Relaxed structures from a DFT study of BO adsorbed on Ni-terminated δ-Ni2Si(100) (axes b < a < c)

They can include metastable forms and reference structures, such as a clean host or a free molecule. Learned potentials proposed many of the starting structures, and made any amorphous part.

A slab (BNi48OSi24), relaxed in rev-vdW-DF2 with the first 32 atoms held:
74
Lattice="10.2355 0 0 -0.551 10.2207 0 0 0 22.5" pbc="T T F"
Ni 0.311 1.679 6
Ni 7.85 4.234 6
Ni 5.154 6.789 6
Ni 2.457 9.344 6
Ni 4.737 0.949 6.646
Ni 2.041 3.504 6.646
Ni 9.58 6.059 6.646
Ni 6.883 8.614 6.646
Si 9.008 0.055 6.872
Si 6.311 2.61 6.872
Si 3.615 5.165 6.872
Si 0.918 7.72 6.872
Si 2.542 1.332 7.232
Si -0.155 3.887 7.232
Si 7.384 6.443 7.232
Si 4.687 8.998 7.232
Ni 8.507 2.226 7.459
Ni 5.81 4.782 7.459
Ni 3.114 7.337 7.459
Ni 0.417 9.892 7.459
Ni 6.777 0.401 8.104
Ni 4.081 2.956 8.104
Ni 1.384 5.511 8.104
Ni 8.923 8.067 8.104
Ni 0.762 2.154 8.508
Ni 8.3 4.709 8.508
Ni 5.604 7.264 8.508
Ni 2.907 9.819 8.508
Ni 9.268 0.329 9.154
Ni 6.571 2.884 9.154
Ni 3.874 5.439 9.154
Ni 1.178 7.994 9.154
Si 2.299 3.771 9.309
Si 9.835 6.339 9.339
Si 7.141 8.889 9.347
Si 4.998 1.22 9.354
Si 8.731 2.461 9.791
Si 6.039 5.023 9.783
Si 3.336 7.575 9.782
Si 0.641 10.128 9.789
Ni 2.773 1.575 9.931
Ni 0.079 4.137 9.898
Ni 7.619 6.691 9.928
Ni 4.916 9.244 9.937
Ni 7.193 0.839 10.539
Ni 4.508 3.386 10.525
Ni 9.344 8.507 10.545
Ni 1.783 5.955 10.577
Ni 7.884 4.277 11.033
Ni 5.197 6.83 11.047
Ni 2.499 9.386 11.039
Ni 0.337 1.699 11.068
Ni 1.993 3.479 11.518
Ni 4.701 0.946 11.592
Ni 9.566 6.03 11.575
Ni 6.864 8.595 11.577
Si 3.585 5.125 12.05
Ni 8.455 2.195 12.223
Si 10.019 3.868 12.192
Ni 5.799 4.743 12.226
Ni 3.087 7.323 12.212
Ni 0.398 9.843 12.231
Si 2.515 1.299 12.259
Si 6.218 2.529 12.284
Si 7.371 6.425 12.256
Si 0.843 7.619 12.281
Si 4.674 8.991 12.263
Si 8.395 10.205 12.282
Ni 6.742 0.358 12.909
Ni 3.951 2.968 12.922
Ni 8.882 8.023 12.906
Ni 1.343 5.419 12.992
B 2.712 3.85 14.048
O 1.863 4.515 14.708

A slab (BNi48OSi24), relaxed in rev-vdW-DF2 with the first 32 atoms held:
74
Lattice="10.2355 0 0 -0.551 10.2207 0 0 0 22.5" pbc="T T F"
Ni 0.311 1.679 6
Ni 7.85 4.234 6
Ni 5.154 6.789 6
Ni 2.457 9.344 6
Ni 4.737 0.949 6.646
Ni 2.041 3.504 6.646
Ni 9.58 6.059 6.646
Ni 6.883 8.614 6.646
Si 9.008 0.055 6.872
Si 6.311 2.61 6.872
Si 3.615 5.165 6.872
Si 0.918 7.72 6.872
Si 2.542 1.332 7.232
Si -0.155 3.887 7.232
Si 7.384 6.443 7.232
Si 4.687 8.998 7.232
Ni 8.507 2.226 7.459
Ni 5.81 4.782 7.459
Ni 3.114 7.337 7.459
Ni 0.417 9.892 7.459
Ni 6.777 0.401 8.104
Ni 4.081 2.956 8.104
Ni 1.384 5.511 8.104
Ni 8.923 8.067 8.104
Ni 0.762 2.154 8.508
Ni 8.3 4.709 8.508
Ni 5.604 7.264 8.508
Ni 2.907 9.819 8.508
Ni 9.268 0.329 9.154
Ni 6.571 2.884 9.154
Ni 3.874 5.439 9.154
Ni 1.178 7.994 9.154
Si 9.842 6.329 9.329
Si 7.138 8.891 9.329
Si 4.99 1.226 9.358
Si 2.304 3.771 9.358
Si 8.735 2.474 9.784
Si 6.039 5.023 9.789
Si 3.348 7.577 9.784
Si 0.653 10.141 9.767
Ni 0.082 4.133 9.932
Ni 7.628 6.7 9.908
Ni 4.92 9.247 9.932
Ni 2.775 1.578 9.953
Ni 7.173 0.861 10.53
Ni 4.499 3.398 10.54
Ni 1.822 5.931 10.53
Ni 9.376 8.545 10.585
Ni 0.343 1.673 11.04
Ni 7.892 4.295 11.043
Ni 5.213 6.834 11.043
Ni 2.449 9.376 11.041
Ni 4.703 0.905 11.592
Ni 1.999 3.467 11.592
Ni 9.551 6.061 11.56
Ni 6.887 8.586 11.56
Si 8.957 0.001 12.157
Ni 8.47 2.216 12.196
Ni 5.781 4.751 12.216
Si 7.369 6.426 12.244
Ni 3.105 7.299 12.196
Si 0.867 7.667 12.158
Si 2.521 1.31 12.305
Si 6.229 2.53 12.28
Si -0.181 3.884 12.262
Si 3.54 5.078 12.28
Si 4.686 8.971 12.262
Ni 0.403 9.877 12.406
Ni 6.767 0.354 12.881
Ni 4.042 2.916 12.903
Ni 1.338 5.498 12.881
Ni 8.87 8.011 12.997
B -0.121 9.324 14.15
O 9.555 8.735 15.094
